Relaxed point defects in InAsTe3 (P21/m)

Each is one defect in a periodic cell, named by the atoms that it adds and removes. Nearby atoms may have rearranged, and its site needn't be the most stable one. Unless it was free, the lattice is the bulk crystal's, which may come from another functional.

One Te vacancy (As12In12Te35), relaxed in r2SCAN+rVV10:
59
Lattice="-6.9922 0 -10.2065 0 -12.4894 0 -0.136 -12.4894 20.4743" pbc="T T T"
In -6.45 -7.263 -6.869
In -6.45 -3.145 -6.869
In -6.704 -11.449 -6.652
Te -5.287 -13.495 -5.089
Te -5.287 -9.403 -5.089
Te -5.271 -5.204 -5.068
As -4.233 -11.449 -3.046
As -4.253 -7.279 -2.992
As -4.253 -3.129 -2.992
Te -3.09 -13.545 -1.586
Te -6.494 -11.449 -1.563
Te -3.09 -9.353 -1.586
Te -3.107 -5.204 -1.59
Te -6.509 -15.609 -1.546
Te -6.509 -7.288 -1.546
Te -3.992 -15.63 1.585
Te -0.591 -13.494 1.646
Te -4.064 -11.449 1.615
Te -0.591 -9.403 1.646
Te -3.992 -7.267 1.585
Te -0.569 -5.204 1.579
As -2.914 -13.543 3.053
As -2.914 -9.354 3.053
As -2.874 -5.204 3.05
In -6.424 -19.746 3.335
In -6.424 -15.64 3.335
In -6.525 -11.449 3.367
Te -5.264 -17.693 5.11
Te -1.876 -15.601 5.121
Te -1.876 -7.296 5.121
Te -5.339 -13.524 5.167
Te -2.012 -11.449 5.2
Te -5.339 -9.374 5.167
In -0.7 -13.531 6.949
In -0.7 -9.366 6.949
In -0.695 -5.204 6.918
As -4.289 -19.791 7.252
As -4.289 -15.595 7.252
As -4.339 -11.449 7.298
Te -6.579 -19.806 8.668
Te -3.164 -17.693 8.665
Te -6.579 -15.58 8.668
Te -3.169 -13.534 8.697
Te -3.169 -9.364 8.697
Te -6.559 -11.449 8.778
Te -4.116 -19.732 11.838
Te -0.668 -17.693 11.794
Te -4.116 -15.654 11.838
Te -0.694 -13.553 11.86
Te -0.694 -9.344 11.86
As -2.941 -17.693 13.232
As -2.871 -21.605 13.361
As -2.871 -13.782 13.361
Te -1.972 -19.813 15.228
Te -1.972 -15.574 15.228
Te -1.941 -11.449 15.389
In -0.749 -21.92 17.182
In -0.681 -17.693 17.187
In -0.749 -13.466 17.182
